Relaxed point defects in In2SnO5 (Pnma)

Each is one defect in a periodic cell, named by the atoms that it adds and removes. Nearby atoms may have rearranged, and its site needn't be the most stable one. Unless it was free, the lattice is the bulk crystal's, which may come from another functional.

One interstitial Sn atom (In32O80Sn17, charge +4), loosely relaxed in r2SCAN:
129
Lattice="7.239 -7.3509 0 7.239 7.3509 0 0 0 15.129" pbc="T T T"
O 8.233 -4.271 0.057
O 8.333 -0.919 0.105
O 8.234 2.432 0.057
O 3.958 -0.921 0.474
O 3.991 2.575 0.51
O 11.229 2.939 0.509
O 12.013 -0.919 0.856
Sn 11.734 1.081 0.925
Sn 4.496 4.433 0.924
O 7.681 6.432 0.915
In 8.069 -6.099 1.158
Sn 4.508 -2.665 1.2
Sn 4.505 0.825 1.196
In 8.069 4.262 1.157
In 7.932 -2.652 1.42
In 7.934 0.814 1.419
O 10.171 -2.767 2.237
O 10.172 0.929 2.239
O 13.244 1.168 2.336
O 6.005 4.344 2.337
O 2.791 -2.692 2.355
Sn 13.463 -0.92 2.37
O 2.791 0.852 2.355
O 5.884 -2.684 2.622
O 5.883 0.848 2.618
O 8.031 -4.477 2.761
O 8.035 -0.918 2.824
O 8.03 2.639 2.761
In 9.896 -4.57 3.63
In 9.999 -0.92 3.562
In 9.894 2.734 3.631
In 2.516 -0.919 3.708
O 7.692 6.435 3.692
O 12.028 -0.92 3.837
In 6.297 -4.541 3.91
In 6.296 2.701 3.911
In 6.309 -0.916 4.016
O 4.348 -0.918 4.737
O 4.389 2.675 4.732
O 11.627 2.839 4.732
O 9.697 -2.67 5.006
O 9.696 0.833 5.007
O 2.304 0.992 5.027
O 9.543 4.521 5.028
O 6.621 -2.773 5.24
In 13.512 -0.915 5.242
O 6.62 0.936 5.24
O 6.495 -6.125 5.406
O 6.493 4.293 5.404
In 4.34 -2.695 6.155
In 4.338 0.858 6.155
In 11.559 1.18 6.252
In 4.32 4.335 6.251
Sn 8.266 -2.731 6.477
Sn 8.264 0.896 6.477
Sn 1.006 1.01 6.544
Sn 8.244 4.507 6.543
O 7.768 6.434 6.792
O 12.143 -0.916 6.863
O 7.876 -0.917 6.989
O 8.178 -4.531 7.216
O 8.168 2.697 7.213
O 4.724 -0.919 7.37
O 4.634 -4.451 7.455
O 4.634 2.615 7.453
O 9.986 -2.666 7.744
O 9.982 0.838 7.745
O 2.62 -2.639 7.769
O 2.623 0.804 7.768
O 6.617 -6.405 8.086
O 6.613 4.572 8.085
O 6.751 -2.761 8.16
O 6.748 0.926 8.159
Sn 6.35 -0.917 8.62
Sn 13.554 -0.916 8.615
Sn 6.327 -4.566 8.7
Sn 6.326 2.732 8.698
In 2.949 -0.917 9.027
In 10.041 -0.915 9.041
In 2.84 2.72 8.965
In 10.075 2.799 8.968
O 7.954 -4.626 9.935
O 7.979 -0.918 9.9
O 12.065 -0.915 9.929
O 7.954 2.789 9.933
O 7.919 6.432 9.881
O 4.935 -4.556 10.14
O 4.98 -0.916 10.116
O 4.935 2.725 10.139
O 10.077 -2.806 10.377
O 2.833 -2.716 10.401
O 2.833 0.882 10.4
O 10.077 0.973 10.378
In 8.185 -2.777 11.176
In 0.943 0.91 11.216
In 8.185 0.936 11.177
In 8.182 4.6 11.216
In 4.607 -2.741 11.427
In 4.607 0.91 11.426
In 11.814 0.978 11.437
In 4.573 4.54 11.438
O 6.424 -6.394 12.254
O 6.47 -2.707 12.333
O 6.469 0.868 12.332
O 6.424 4.554 12.254
O 8.531 -4.559 12.524
O 8.516 -0.919 12.487
O 8.531 2.719 12.523
O 1.153 -0.919 12.651
O 11.587 -0.918 12.702
O 4.305 -0.917 12.767
O 4.307 2.621 12.802
O 11.547 2.896 12.802
In 6.496 -4.485 13.65
In 6.497 2.645 13.649
In 6.5 -0.92 13.723
In 6.391 6.431 13.696
Sn 2.697 -0.921 13.921
Sn 9.887 -0.92 13.875
Sn 9.895 -4.612 13.981
Sn 9.896 2.772 13.98
O 10.462 -2.707 14.428
O 10.462 0.868 14.427
O 2.282 0.86 14.605
O 9.516 4.65 14.604
O 6.202 -6.265 14.833
O 6.203 4.426 14.832
O 6.093 -2.642 15.013
O 6.092 0.803 15.012

One interstitial Sn atom (In32O80Sn17, charge +2), loosely relaxed in r2SCAN:
129
Lattice="7.239 -7.3509 0 7.239 7.3509 0 0 0 15.129" pbc="T T T"
O 8.233 -4.835 0.027
O 8.231 -0.684 0.023
O 1.136 -0.959 0.072
O 8.376 2.795 0.072
O 4.421 -0.912 0.536
O 11.649 2.741 0.52
In 8.224 -2.758 0.623
O 11.089 -0.994 0.71
O 3.85 2.824 0.72
Sn 11.708 0.862 1.029
Sn 4.476 0.969 1.039
Sn 4.606 -2.764 1.097
Sn 11.747 -2.76 1.122
In 7.87 1.081 1.349
In 8.086 4.593 1.299
In 7.87 -6.597 1.35
O 2.902 -2.762 2.301
O 9.621 -2.764 2.291
O 2.774 0.782 2.264
O 10.012 1.046 2.266
O 12.955 0.725 2.609
O 5.712 1.1 2.628
O 5.829 -2.833 2.671
O 7.838 2.878 2.743
O 7.843 6.308 2.745
O 5.461 4.594 2.816
O 7.83 -0.733 3.028
O 7.843 -4.794 3.05
Sn 7.733 -2.763 3.426
In 2.515 -0.998 3.649
In 9.884 -0.629 3.628
In 2.653 2.464 3.619
In 9.747 2.832 3.652
In 5.994 -5.034 4.005
In 13.361 -1.035 3.974
In 6.021 -0.475 4.05
In 6.116 2.873 3.974
O 9.206 -2.741 4.824
O 11.44 -0.972 4.913
O 4.23 -0.928 4.86
O 4.196 2.81 4.916
O 11.463 2.755 4.865
O 2.174 0.806 4.973
O 9.4 1.029 4.971
O 9.416 4.594 4.951
O 6.521 -2.734 5.127
O 13.611 0.701 5.338
O 6.45 4.593 5.315
O 6.373 1.15 5.357
In 4.302 -2.758 6.187
In 11.478 0.871 6.293
In 4.23 0.969 6.294
In 11.672 -2.758 6.35
Sn 8.114 -6.461 6.506
Sn 8.123 -2.753 6.546
Sn 8.12 0.955 6.519
Sn 8.156 4.596 6.502
O 7.61 -4.613 6.78
O 7.616 -0.892 6.794
O 7.887 2.786 7.09
O 7.876 6.41 7.077
O 4.646 -4.627 7.468
O 4.65 -0.875 7.468
O 11.91 -0.894 7.548
O 9.844 -2.758 7.624
O 4.672 2.73 7.552
O 9.803 0.859 7.715
O 2.555 0.981 7.715
O 9.882 4.601 7.683
O 6.656 -2.756 8.118
O 6.551 4.595 8.113
O 6.768 -6.444 8.248
O 6.783 0.933 8.266
Sn 6.36 -4.604 8.653
Sn 6.362 -0.909 8.655
Sn 6.4 2.768 8.738
Sn 6.397 6.423 8.733
In 2.963 -0.921 8.965
In 10.221 -0.92 9.013
In 2.982 2.758 9.013
In 10.2 2.77 8.967
O 8.086 -4.564 9.815
O 8.088 -0.955 9.818
O 8.092 2.804 9.913
O 8.09 6.39 9.908
O 5.075 -4.609 10.174
O 5.079 -0.901 10.177
O 12.323 -0.924 10.241
O 5.084 2.76 10.245
O 3.011 -2.751 10.333
O 10.241 -2.757 10.318
O 2.985 0.914 10.342
O 10.222 0.927 10.341
In 8.325 -2.761 11.158
In 1.071 0.918 11.152
In 8.311 0.917 11.152
In 8.373 4.599 11.223
In 4.766 -2.754 11.43
In 4.715 0.924 11.476
In 11.952 0.912 11.474
In 4.726 4.593 11.505
O 6.597 -6.463 12.346
O 6.628 -2.759 12.327
O 8.675 -4.639 12.43
O 8.673 -0.88 12.428
O 6.6 0.95 12.35
O 6.636 4.597 12.396
O 1.467 -0.916 12.509
O 8.706 2.761 12.509
O 11.712 -0.989 12.847
O 4.486 -0.936 12.768
O 11.724 2.775 12.764
O 4.475 2.827 12.852
In 6.519 -4.67 13.679
In 6.52 -0.842 13.682
In 6.65 2.795 13.692
In 6.643 6.396 13.692
Sn 9.983 -0.858 13.911
Sn 2.746 2.688 13.916
Sn 2.823 -0.947 13.974
Sn 10.064 2.784 13.971
O 9.919 -2.761 14.425
O 3.218 0.889 14.443
O 10.447 0.943 14.436
O 3.13 -2.756 14.591
O 6.291 -2.758 14.913
O 13.42 0.715 15.022
O 6.184 1.125 15.028
O 6.202 4.596 15.117

One interstitial Sn atom (In32O80Sn17, charge +5, atomic moments summing to 0.9 μB), loosely relaxed in r2SCAN:
129
Lattice="7.239 -7.3509 0 7.239 7.3509 0 0 0 15.129" pbc="T T T"
O 8.211 -4.295 0.086
O 8.346 -0.926 0.122
O 8.236 2.423 0.072
O 3.925 -0.923 0.496
O 3.963 2.556 0.526
O 11.226 2.943 0.496
O 12.003 -0.923 0.828
O 7.685 6.444 0.85
Sn 11.653 1.066 0.899
Sn 4.49 4.414 0.923
In 8.187 -6.121 1.213
Sn 4.518 -2.667 1.209
Sn 4.537 0.816 1.203
In 8.087 4.255 1.176
In 7.965 -2.655 1.445
In 7.951 0.809 1.439
O 13.296 1.193 2.146
O 10.154 0.931 2.248
O 10.184 -2.771 2.254
Sn 13.48 -0.91 2.31
O 6.024 4.36 2.316
O 2.799 -2.701 2.362
O 2.829 0.85 2.378
O 5.921 -2.687 2.603
O 5.922 0.845 2.609
O 8.06 -4.493 2.789
O 8.056 -0.924 2.841
O 8.043 2.647 2.775
In 10.016 -0.921 3.58
O 7.712 6.477 3.642
In 9.918 -4.568 3.662
In 2.53 -0.925 3.724
In 9.895 2.746 3.655
O 12.07 -0.831 3.772
In 6.329 -4.513 3.923
In 6.324 2.702 3.926
In 6.331 -0.916 4.025
O 4.371 -0.927 4.718
O 4.42 2.681 4.73
O 11.653 2.835 4.709
O 9.729 -2.657 5.018
O 9.715 0.834 5.014
O 2.342 0.985 5.048
O 9.565 4.531 5.045
O 6.648 -2.762 5.249
In 13.556 -0.907 5.208
O 6.64 0.929 5.243
O 6.524 -6.105 5.387
O 6.513 4.299 5.401
In 4.346 -2.689 6.151
In 4.353 0.849 6.151
In 11.568 1.191 6.254
In 4.339 4.331 6.267
Sn 8.29 -2.731 6.496
Sn 8.278 0.9 6.49
Sn 1.024 1.01 6.552
Sn 8.254 4.518 6.559
O 12.148 -0.91 6.845
O 7.779 6.441 6.781
O 7.891 -0.918 7.01
O 8.204 -4.531 7.231
O 8.181 2.703 7.212
O 4.746 -0.922 7.349
O 4.641 2.598 7.448
O 4.636 -4.43 7.453
O 10.005 -2.664 7.755
O 2.618 -2.633 7.792
O 2.627 0.802 7.793
O 9.994 0.841 7.753
O 6.622 -6.403 8.071
O 6.63 4.581 8.104
O 6.781 -2.765 8.204
O 6.77 0.925 8.18
Sn 6.344 -0.918 8.62
Sn 13.523 -0.907 8.605
Sn 6.313 -4.573 8.701
Sn 6.314 2.732 8.692
In 2.926 -0.913 9.043
In 10.032 -0.909 9.049
In 2.832 2.71 8.965
In 10.064 2.793 8.965
O 7.977 -0.913 9.905
O 12.045 -0.901 9.937
O 7.94 2.792 9.931
O 7.862 6.458 9.913
O 7.921 -4.658 9.964
O 4.92 -4.579 10.148
O 4.953 -0.915 10.099
O 4.902 2.713 10.122
O 10.052 -2.826 10.374
O 2.809 -2.711 10.409
O 2.794 0.871 10.433
O 10.062 0.988 10.394
In 8.162 -2.773 11.157
In 8.164 0.941 11.168
In 8.149 4.596 11.191
In 0.905 0.907 11.252
In 4.591 -2.733 11.414
In 4.588 0.902 11.422
In 4.545 4.517 11.429
In 11.782 0.985 11.478
O 6.399 4.533 12.236
O 6.45 -2.672 12.309
O 6.449 0.865 12.316
O 6.386 -6.396 12.382
O 8.484 -4.538 12.546
O 8.497 -0.92 12.493
O 8.5 2.713 12.525
O 1.12 -0.93 12.653
O 11.583 -0.943 12.702
O 4.281 -0.921 12.766
O 4.286 2.611 12.797
O 11.544 2.915 12.808
In 6.498 -4.382 13.673
In 6.494 -0.904 13.705
In 6.489 2.621 13.651
In 6.383 6.296 13.664
Sn 2.677 -0.925 13.927
Sn 9.871 -0.938 13.871
Sn 9.88 -4.61 13.977
Sn 9.875 2.777 13.965
O 10.453 -2.72 14.427
O 10.45 0.866 14.375
O 2.251 0.863 14.581
O 9.473 4.645 14.591
O 13.394 1.076 14.732
O 6.185 4.395 14.825
O 6.078 -2.622 14.995
O 6.083 0.8 14.991

One interstitial In atom (In33O80Sn16, charge +3), loosely relaxed in r2SCAN:
129
Lattice="7.239 -7.3509 0 7.239 7.3509 0 0 0 15.129" pbc="T T T"
O 8.216 -4.288 0.071
O 8.334 -0.923 0.118
O 8.214 2.436 0.067
O 3.944 -0.928 0.488
O 3.98 2.569 0.507
O 11.213 2.937 0.511
O 11.92 -0.922 0.72
O 7.685 6.426 0.76
Sn 11.722 1.075 0.932
Sn 4.484 4.432 0.927
In 8.026 -6.127 1.18
Sn 4.5 -2.674 1.205
Sn 4.495 0.823 1.198
In 8.028 4.277 1.169
In 7.932 -2.663 1.428
In 7.928 0.817 1.428
O 10.151 -2.769 2.233
O 10.15 0.922 2.24
In 13.425 -0.927 2.337
O 13.194 1.246 2.339
O 5.967 4.257 2.326
O 2.791 -2.7 2.365
O 2.793 0.854 2.364
O 5.877 -2.68 2.628
O 5.878 0.834 2.618
O 8.033 -4.481 2.77
O 8.023 -0.923 2.835
O 8.031 2.635 2.771
In 9.894 -4.574 3.634
In 9.984 -0.922 3.562
In 9.891 2.733 3.635
In 2.53 -0.921 3.716
O 7.742 6.47 3.655
In 6.286 -4.552 3.898
O 11.974 -0.942 3.918
In 6.282 2.713 3.894
In 6.301 -0.92 4.02
O 4.387 2.695 4.739
O 11.622 2.821 4.745
O 4.349 -0.923 4.751
O 9.672 -2.682 5.006
O 9.67 0.843 5.012
O 9.554 4.507 5.047
O 2.326 1.009 5.051
O 6.608 -2.787 5.248
In 13.564 -0.898 5.183
O 6.598 0.943 5.242
O 6.515 -6.109 5.423
O 6.508 4.304 5.401
In 4.344 -2.712 6.164
In 4.347 0.87 6.167
In 11.552 1.155 6.235
In 4.326 4.377 6.22
Sn 8.258 -2.731 6.48
Sn 8.245 0.898 6.479
Sn 1.019 1.019 6.558
Sn 8.243 4.504 6.551
O 7.781 6.438 6.788
O 12.189 -0.899 6.86
O 7.839 -0.917 6.978
O 8.227 -4.523 7.247
O 8.152 2.693 7.224
O 4.712 -0.93 7.378
O 4.625 2.653 7.449
O 4.632 -4.481 7.462
O 9.991 -2.624 7.734
O 9.968 0.826 7.744
O 2.621 -2.656 7.782
O 2.638 0.801 7.781
O 6.665 -6.396 8.114
O 6.731 -2.768 8.149
O 6.705 0.924 8.148
O 6.634 4.573 8.101
Sn 6.339 -0.923 8.625
Sn 13.553 -0.911 8.602
Sn 6.317 -4.567 8.719
Sn 6.314 2.734 8.703
In 2.936 -0.924 9.035
In 2.834 2.734 8.956
In 10.071 2.788 8.975
In 10.044 -0.91 9.052
O 7.969 -0.919 9.904
O 12.071 -0.909 9.926
O 7.944 2.771 9.939
O 7.916 6.427 9.879
O 7.944 -4.609 9.952
O 4.971 -0.925 10.125
O 4.923 2.719 10.143
O 4.922 -4.556 10.152
O 10.078 -2.803 10.379
O 2.821 -2.724 10.41
O 2.82 0.882 10.405
O 10.077 0.966 10.388
In 8.19 -2.772 11.2
In 0.932 0.905 11.224
In 8.184 0.928 11.196
In 8.168 4.599 11.222
In 4.591 -2.738 11.449
In 4.588 0.898 11.439
In 11.81 0.97 11.462
In 4.568 4.536 11.458
O 6.421 -6.383 12.267
O 6.464 -2.697 12.341
O 6.459 0.85 12.336
O 6.418 4.534 12.261
O 8.522 -4.558 12.53
O 8.536 -0.921 12.506
O 8.521 2.71 12.526
O 1.141 -0.923 12.648
O 11.595 -0.923 12.71
O 4.275 -0.922 12.783
O 4.293 2.604 12.802
O 11.535 2.904 12.807
In 6.488 -4.481 13.661
In 6.503 -0.925 13.736
In 6.483 2.631 13.656
In 6.395 6.428 13.781
Sn 2.662 -0.925 13.946
Sn 9.911 -0.924 13.909
Sn 9.88 -4.625 13.991
Sn 9.88 2.774 13.989
O 10.44 -2.733 14.414
O 10.444 0.886 14.414
O 2.277 0.861 14.617
O 9.509 4.64 14.61
O 6.177 -6.24 14.837
O 6.176 4.395 14.828
O 6.088 -2.641 15.023
O 6.083 0.79 15.016

One interstitial In atom (In33O80Sn16, charge +1), loosely relaxed in r2SCAN:
129
Lattice="7.239 -7.3509 0 7.239 7.3509 0 0 0 15.129" pbc="T T T"
O 8.25 -4.816 0.043
O 8.25 -0.698 0.045
O 1.12 -0.982 0.094
O 8.36 2.82 0.094
O 4.425 -0.913 0.524
O 11.667 2.75 0.52
In 8.244 -2.757 0.707
O 11.132 -0.978 0.688
O 3.897 2.815 0.684
Sn 11.725 0.872 1.024
Sn 4.484 0.965 1.026
Sn 4.607 -2.757 1.117
Sn 11.729 -2.757 1.157
In 7.881 -6.573 1.363
In 7.88 1.061 1.363
In 7.974 4.596 1.363
O 2.868 -2.759 2.283
O 9.817 -2.761 2.316
O 2.801 0.772 2.257
O 10.04 1.065 2.255
O 12.954 0.741 2.613
O 5.717 1.09 2.614
O 5.76 -2.769 2.746
O 5.679 4.592 2.722
O 7.861 2.837 2.767
O 7.862 6.356 2.767
O 7.859 -4.829 2.957
O 7.858 -0.68 2.959
In 7.786 -2.756 3.471
In 2.528 -0.998 3.645
In 9.89 -0.627 3.585
In 2.649 2.469 3.584
In 9.767 2.832 3.646
In 6.001 -4.956 3.944
In 13.392 -1.013 3.992
In 6 -0.56 3.952
In 6.153 2.844 3.993
O 9.296 -2.757 4.927
O 4.226 -0.914 4.865
O 11.464 -0.949 4.856
O 11.469 2.748 4.864
O 4.225 2.781 4.857
O 9.405 4.592 4.946
O 2.181 0.83 4.961
O 9.42 1.009 4.963
O 6.496 -2.749 5.222
O 13.614 0.78 5.306
O 6.374 1.056 5.311
O 6.417 4.592 5.323
In 4.315 -2.758 6.19
In 11.525 -2.76 6.23
In 4.265 0.949 6.284
In 11.51 0.888 6.284
Sn 8.116 -6.449 6.481
Sn 8.117 0.934 6.485
Sn 8.142 4.593 6.506
Sn 8.108 -2.757 6.57
O 7.686 -4.617 6.898
O 7.692 -0.897 6.904
O 7.82 2.763 7.012
O 7.822 6.424 7.011
O 4.657 -4.594 7.468
O 4.656 -0.917 7.47
O 11.894 -0.947 7.502
O 4.655 2.784 7.503
O 9.818 -2.76 7.688
O 9.814 0.887 7.705
O 2.572 0.952 7.705
O 9.856 4.594 7.683
O 6.676 -6.45 8.188
O 6.711 -2.758 8.217
O 6.678 0.935 8.191
O 6.725 4.593 8.226
Sn 6.359 -4.611 8.676
Sn 6.359 -0.905 8.676
Sn 6.371 2.764 8.708
Sn 6.371 6.423 8.707
In 2.959 -0.92 8.965
In 10.206 -0.92 9.002
In 2.967 2.759 9.003
In 10.2 2.762 8.966
O 8.071 -4.604 9.85
O 8.071 -0.913 9.851
O 8.076 2.753 9.896
O 8.075 6.433 9.896
O 5.051 -4.607 10.18
O 5.052 -0.908 10.182
O 12.293 -0.93 10.215
O 5.054 2.763 10.216
O 2.987 -2.755 10.333
O 10.208 -2.757 10.344
O 2.98 0.919 10.349
O 10.219 0.918 10.347
In 8.303 -2.759 11.172
In 1.067 0.912 11.17
In 8.309 0.922 11.17
In 8.336 4.592 11.182
In 4.732 -2.757 11.456
In 4.706 0.922 11.484
In 11.944 0.909 11.483
In 4.703 4.592 11.495
O 6.603 -2.758 12.34
O 6.587 -6.472 12.352
O 6.589 0.956 12.352
O 6.615 4.593 12.362
O 8.653 -4.632 12.455
O 1.448 -0.934 12.516
O 8.654 -0.883 12.455
O 8.69 2.772 12.514
O 11.697 -0.986 12.837
O 4.471 -0.925 12.774
O 4.459 2.824 12.837
O 11.71 2.763 12.771
In 6.52 -4.661 13.703
In 6.522 -0.85 13.705
In 6.636 2.803 13.697
In 6.634 6.387 13.697
Sn 9.981 -0.864 13.926
Sn 2.743 2.702 13.926
Sn 2.801 -0.954 13.987
Sn 10.043 2.791 13.986
O 3.197 0.886 14.438
O 10.439 0.951 14.436
O 9.922 -2.757 14.461
O 3.197 -2.757 14.552
O 6.324 -2.755 14.96
O 13.436 0.73 15.015
O 6.197 1.11 15.016
O 6.163 4.596 15.074

One interstitial In atom (In33O80Sn16, charge +4, atomic moments summing to 0.9 μB), loosely relaxed in r2SCAN:
129
Lattice="7.239 -7.3509 0 7.239 7.3509 0 0 0 15.129" pbc="T T T"
O 8.204 -4.303 0.096
O 8.343 -0.928 0.132
O 8.222 2.424 0.083
O 3.914 -0.929 0.506
O 3.951 2.559 0.529
O 11.203 2.938 0.504
O 11.937 -0.923 0.706
O 7.696 6.445 0.699
Sn 11.632 1.057 0.914
Sn 4.481 4.419 0.938
In 8.156 -6.145 1.216
Sn 4.507 -2.676 1.211
Sn 4.523 0.819 1.2
In 8.041 4.269 1.187
In 7.943 0.81 1.449
In 7.966 -2.665 1.453
O 6.022 -6.059 2.13
O 10.161 -2.765 2.254
In 13.45 -0.911 2.286
O 10.127 0.92 2.25
O 5.979 4.267 2.323
O 2.796 -2.707 2.368
O 2.824 0.852 2.379
O 5.914 -2.685 2.604
O 5.911 0.829 2.607
O 8.066 -4.498 2.795
O 8.042 2.64 2.784
O 8.043 -0.929 2.852
In 9.997 -0.927 3.593
O 7.765 6.479 3.625
In 9.919 -4.574 3.665
In 2.545 -0.928 3.727
In 9.889 2.747 3.656
O 12.009 -0.798 3.85
In 6.316 -4.535 3.897
In 6.305 2.714 3.909
In 6.321 -0.921 4.028
O 4.37 -0.936 4.731
O 4.414 2.691 4.744
O 11.651 2.816 4.71
O 9.709 -2.668 5.024
O 9.68 0.85 5.021
O 2.361 0.996 5.064
O 9.579 4.507 5.066
O 6.638 -2.782 5.249
In 13.586 -0.902 5.155
O 6.615 0.934 5.246
O 6.543 -6.097 5.392
O 6.517 4.302 5.405
In 4.352 -2.709 6.155
In 4.357 0.855 6.162
In 11.558 1.161 6.227
In 4.341 4.358 6.253
Sn 8.28 -2.735 6.497
Sn 8.255 0.9 6.493
Sn 1.031 1.012 6.556
Sn 8.25 4.515 6.563
O 12.184 -0.9 6.842
O 7.78 6.44 6.773
O 7.853 -0.92 6.995
O 8.166 2.7 7.227
O 8.256 -4.529 7.254
O 4.739 -0.936 7.349
O 4.63 -4.463 7.453
O 4.627 2.622 7.453
O 2.613 -2.644 7.805
O 10.006 -2.631 7.751
O 2.634 0.789 7.802
O 9.98 0.831 7.751
O 6.659 -6.396 8.085
O 6.636 4.58 8.115
O 6.765 -2.778 8.19
O 6.734 0.922 8.175
Sn 6.334 -0.927 8.622
Sn 13.524 -0.903 8.593
Sn 6.301 -4.579 8.716
Sn 6.304 2.733 8.701
In 2.825 2.715 8.962
In 10.057 2.784 8.97
In 2.911 -0.92 9.054
In 10.037 -0.904 9.06
O 7.968 -0.916 9.906
O 12.053 -0.891 9.934
O 7.932 2.78 9.94
O 7.858 6.456 9.911
O 7.91 -4.649 9.978
O 4.943 -0.924 10.104
O 4.896 2.709 10.131
O 4.91 -4.58 10.158
O 10.056 -2.823 10.378
O 2.797 -2.72 10.418
O 2.783 0.872 10.44
O 10.064 0.981 10.405
In 8.167 -2.771 11.174
In 8.165 0.933 11.184
In 8.138 4.6 11.202
In 0.896 0.904 11.267
In 4.574 -2.733 11.435
In 4.572 0.894 11.436
In 11.784 0.978 11.502
In 4.544 4.52 11.451
O 6.444 -2.665 12.312
O 6.441 0.852 12.319
O 6.397 4.527 12.253
O 6.386 -6.386 12.411
O 8.509 -0.923 12.508
O 8.491 2.702 12.531
O 8.48 -4.528 12.552
O 1.112 -0.93 12.65
O 11.59 -0.944 12.708
O 4.255 -0.925 12.78
O 4.278 2.604 12.798
O 11.532 2.92 12.813
In 6.494 -4.375 13.682
In 6.494 -0.908 13.716
In 6.482 2.612 13.659
In 6.397 6.297 13.75
Sn 9.888 -0.939 13.896
Sn 9.873 -4.614 13.986
Sn 2.646 -0.929 13.952
Sn 9.861 2.778 13.977
O 10.442 -2.734 14.42
O 10.44 0.879 14.364
O 2.255 0.869 14.581
O 9.462 4.635 14.594
O 6.137 -6.228 14.759
O 6.17 4.366 14.835
O 6.069 -2.622 14.998
O 6.071 0.793 14.99

One interstitial In atom (In33O80Sn16, charge +2, atomic moments summing to 0.8 μB), loosely relaxed in r2SCAN:
129
Lattice="7.239 -7.3509 0 7.239 7.3509 0 0 0 15.129" pbc="T T T"
O 8.253 -4.811 0.047
O 8.255 -0.702 0.048
O 1.12 -0.977 0.093
O 8.361 2.816 0.092
O 4.418 -0.914 0.532
O 11.659 2.751 0.528
In 8.254 -2.757 0.689
O 11.132 -0.977 0.7
O 3.895 2.813 0.697
Sn 11.723 0.874 1.028
Sn 4.484 0.963 1.03
Sn 4.605 -2.757 1.116
Sn 11.731 -2.758 1.145
In 7.882 -6.574 1.359
In 7.882 1.062 1.36
In 7.988 4.595 1.35
O 2.871 -2.758 2.287
O 9.776 -2.76 2.304
O 2.793 0.778 2.259
O 10.032 1.059 2.258
O 12.956 0.747 2.612
O 5.718 1.086 2.614
O 5.766 -2.768 2.74
O 5.64 4.592 2.731
O 7.856 2.842 2.764
O 7.856 6.349 2.763
O 7.854 -4.822 2.957
O 7.852 -0.69 2.959
In 7.776 -2.757 3.47
In 2.521 -0.998 3.648
In 9.879 -0.629 3.596
In 2.64 2.469 3.595
In 9.76 2.833 3.649
In 6.001 -4.958 3.952
In 13.386 -1.013 3.989
In 6.001 -0.558 3.961
In 6.146 2.845 3.989
O 9.294 -2.757 4.915
O 4.224 -0.914 4.86
O 11.458 -0.949 4.854
O 11.467 2.749 4.859
O 4.219 2.783 4.855
O 9.405 4.593 4.949
O 2.175 0.826 4.962
O 9.414 1.012 4.963
O 6.49 -2.747 5.217
O 13.611 0.776 5.308
O 6.372 1.061 5.312
O 6.418 4.593 5.319
In 4.315 -2.758 6.192
In 11.543 -2.76 6.239
In 4.265 0.949 6.286
In 11.51 0.888 6.286
Sn 8.117 -6.449 6.487
Sn 8.117 0.936 6.49
Sn 8.143 4.594 6.508
Sn 8.112 -2.757 6.567
O 7.68 -4.615 6.88
O 7.689 -0.898 6.888
O 7.819 2.764 7.009
O 7.82 6.423 7.008
O 4.656 -4.596 7.465
O 4.657 -0.915 7.466
O 11.897 -0.944 7.5
O 4.66 2.779 7.501
O 9.825 -2.76 7.678
O 9.815 0.886 7.706
O 2.573 0.953 7.706
O 9.859 4.595 7.685
O 6.685 -6.448 8.191
O 6.708 -2.758 8.205
O 6.687 0.933 8.194
O 6.719 4.593 8.222
Sn 6.359 -4.608 8.673
Sn 6.36 -0.908 8.674
Sn 6.374 2.763 8.708
Sn 6.374 6.424 8.707
In 2.962 -0.922 8.968
In 10.208 -0.92 9.002
In 2.97 2.758 9.004
In 10.201 2.763 8.968
O 8.072 -4.599 9.848
O 8.072 -0.919 9.85
O 8.078 2.754 9.897
O 8.077 6.432 9.896
O 5.054 -4.605 10.179
O 5.055 -0.909 10.18
O 12.295 -0.928 10.213
O 5.056 2.762 10.215
O 2.99 -2.755 10.337
O 10.21 -2.757 10.343
O 2.98 0.918 10.349
O 10.219 0.918 10.349
In 8.303 -2.761 11.171
In 1.069 0.912 11.168
In 8.31 0.92 11.168
In 8.338 4.592 11.183
In 4.736 -2.756 11.455
In 4.709 0.921 11.481
In 11.948 0.911 11.479
In 4.707 4.592 11.491
O 6.605 -2.757 12.346
O 6.589 -6.469 12.351
O 6.591 0.953 12.352
O 6.617 4.593 12.363
O 8.653 -4.631 12.46
O 1.449 -0.932 12.516
O 8.653 -0.887 12.46
O 8.691 2.769 12.515
O 11.702 -0.982 12.839
O 4.476 -0.926 12.777
O 4.464 2.819 12.839
O 11.715 2.763 12.774
In 6.523 -4.662 13.7
In 6.526 -0.849 13.702
In 6.64 2.799 13.695
In 6.637 6.39 13.694
Sn 9.988 -0.862 13.925
Sn 2.749 2.699 13.925
Sn 2.803 -0.953 13.985
Sn 10.045 2.79 13.984
O 3.194 0.886 14.447
O 10.434 0.951 14.445
O 9.942 -2.757 14.466
O 3.189 -2.757 14.557
O 6.327 -2.756 14.967
O 13.437 0.738 15.016
O 6.199 1.1 15.017
O 6.17 4.595 15.076
